Relaxed structures from a DFT study of CH3 adsorbed on Si-terminated Mo5Si3(110)

They can include metastable forms and reference structures, such as a clean host or a free molecule. Learned potentials proposed many of the starting structures, and made any amorphous part.

A slab (CH3Mo30Si24), relaxed in rev-vdW-DF2 with the first 21 atoms held:
58
Lattice="10.0396 0 0 -0.743 10.012 0 0 0 22.5" pbc="T T F"
Si 9.141 0.834 6
Si 7.344 2.503 6
Si 5.547 4.172 6
Si 3.75 5.84 6
Si 1.953 7.509 6
Si 0.156 9.178 6
Mo 6.842 0.161 7.01
Mo 1.4 1.508 7.01
Mo 3.248 3.498 7.01
Mo 7.846 4.845 7.01
Mo -0.346 6.835 7.01
Mo 4.251 8.183 7.01
Si 4.121 0.834 7.129
Si 0.527 4.172 7.129
Si 6.973 7.509 7.129
Mo 8.93 2.409 8.058
Mo 5.758 2.597 8.058
Mo 5.335 5.746 8.058
Mo 2.164 5.935 8.058
Mo 1.741 9.083 8.058
Mo 8.61 9.272 8.058
Mo 5.002 0.016 9.429
Si 0.771 0.833 9.383
Si 7.471 0.832 9.382
Mo 3.24 1.652 9.429
Mo 1.411 3.35 9.411
Si 3.871 4.175 9.382
Si 7.226 4.178 9.396
Mo -0.36 5 9.448
Mo 7.864 6.686 9.449
Si 0.276 7.505 9.393
Si 3.624 7.506 9.383
Mo 6.088 8.33 9.411
Mo 8.925 2.441 10.734
Mo 5.751 2.59 10.724
Mo 5.368 5.744 10.734
Mo 2.126 5.934 10.741
Mo 1.747 9.09 10.72
Mo 8.611 9.234 10.741
Mo 6.831 0.153 11.732
Mo 1.408 1.51 11.734
Mo 3.241 3.486 11.732
Mo 4.252 8.191 11.734
Si 4.12 0.833 11.843
Si 0.585 4.11 11.78
Si 6.906 7.562 11.781
Mo 7.878 4.881 11.881
Mo -0.386 6.793 11.879
Si 9.141 0.835 12.739
Si 3.75 5.841 12.739
Si 7.327 2.477 12.762
Si 5.521 4.153 12.763
Si 1.971 7.524 12.762
Si 0.169 9.197 12.763
C 8.869 5.944 13.797
H 8.089 5.114 13.91
H -0.312 5.539 14.351
H 8.41 6.774 14.353

A slab (CH3Mo30Si24), relaxed in rev-vdW-DF2 with the first 21 atoms held:
58
Lattice="10.0396 0 0 -0.743 10.012 0 0 0 22.5" pbc="T T F"
Si 9.141 0.834 6
Si 7.344 2.503 6
Si 5.547 4.172 6
Si 3.75 5.84 6
Si 1.953 7.509 6
Si 0.156 9.178 6
Mo 6.842 0.161 7.01
Mo 1.4 1.508 7.01
Mo 3.248 3.498 7.01
Mo 7.846 4.845 7.01
Mo -0.346 6.835 7.01
Mo 4.251 8.183 7.01
Si 4.121 0.834 7.129
Si 0.527 4.172 7.129
Si 6.973 7.509 7.129
Mo 8.93 2.409 8.058
Mo 5.758 2.597 8.058
Mo 5.335 5.746 8.058
Mo 2.164 5.935 8.058
Mo 1.741 9.083 8.058
Mo 8.61 9.272 8.058
Mo 4.996 0.006 9.424
Si 0.775 0.839 9.377
Si 7.468 0.829 9.377
Mo 3.247 1.664 9.425
Mo 1.407 3.355 9.425
Si 3.88 4.2 9.382
Si 7.204 4.191 9.382
Mo -0.354 4.986 9.44
Mo 7.853 6.695 9.44
Si 0.295 7.49 9.382
Si 3.618 7.482 9.384
Mo 6.092 8.326 9.425
Mo 8.946 2.426 10.724
Mo 5.751 2.564 10.705
Mo 1.749 9.116 10.703
Mo 8.593 9.255 10.725
Mo 5.35 5.778 10.799
Mo 2.147 5.9 10.802
Mo 6.834 0.148 11.736
Mo 1.407 1.52 11.736
Mo 3.238 3.443 11.706
Mo 7.865 4.849 11.734
Mo -0.366 6.832 11.734
Mo 4.263 8.235 11.71
Si 4.122 0.834 11.845
Si 0.536 4.163 11.853
Si 6.963 7.517 11.853
Si 7.35 2.498 12.745
Si 5.541 4.09 12.718
Si 1.961 7.594 12.716
Si 0.15 9.184 12.745
Si 9.141 0.835 12.751
Si 3.749 5.849 12.872
C 3.775 5.803 14.785
H 4.811 5.958 15.124
H 3.43 4.827 15.153
H 3.151 6.601 15.212

A slab (CH3Mo30Si24), relaxed in rev-vdW-DF2 with the first 21 atoms held:
58
Lattice="10.0396 0 0 -0.743 10.012 0 0 0 22.5" pbc="T T F"
Si 9.141 0.834 6
Si 7.344 2.503 6
Si 5.547 4.172 6
Si 3.75 5.84 6
Si 1.953 7.509 6
Si 0.156 9.178 6
Mo 6.842 0.161 7.01
Mo 1.4 1.508 7.01
Mo 3.248 3.498 7.01
Mo 7.846 4.845 7.01
Mo -0.346 6.835 7.01
Mo 4.251 8.183 7.01
Si 4.121 0.834 7.129
Si 0.527 4.172 7.129
Si 6.973 7.509 7.129
Mo 8.93 2.409 8.058
Mo 5.758 2.597 8.058
Mo 5.335 5.746 8.058
Mo 2.164 5.935 8.058
Mo 1.741 9.083 8.058
Mo 8.61 9.272 8.058
Mo 5.005 0.013 9.411
Si 0.78 0.84 9.396
Si 7.465 0.837 9.382
Mo 3.234 1.663 9.449
Mo 1.418 3.348 9.449
Si 3.87 4.168 9.393
Si 7.219 4.168 9.383
Mo -0.358 4.992 9.411
Mo 7.853 6.69 9.429
Si 0.283 7.507 9.382
Si 3.622 7.508 9.383
Mo 6.091 8.327 9.429
Mo 8.962 2.406 10.733
Mo 5.72 2.597 10.742
Mo 5.341 5.752 10.719
Mo 2.166 5.897 10.741
Mo 1.736 9.116 10.734
Mo 8.601 9.263 10.724
Mo 6.836 0.148 11.731
Mo 7.848 4.853 11.734
Mo -0.358 6.828 11.732
Mo 4.258 8.185 11.734
Si 4.18 0.772 11.781
Si 0.461 4.225 11.781
Si 6.971 7.507 11.843
Mo 1.432 1.543 11.882
Mo 3.209 3.457 11.878
Si 7.345 2.503 12.739
Si 1.952 7.509 12.739
Si 9.116 0.815 12.763
Si 5.566 4.188 12.763
Si 3.764 5.861 12.762
Si 0.138 9.151 12.763
C 2.42 2.615 13.795
H 1.643 1.781 13.909
H 1.955 3.446 14.345
H 3.279 2.216 14.352
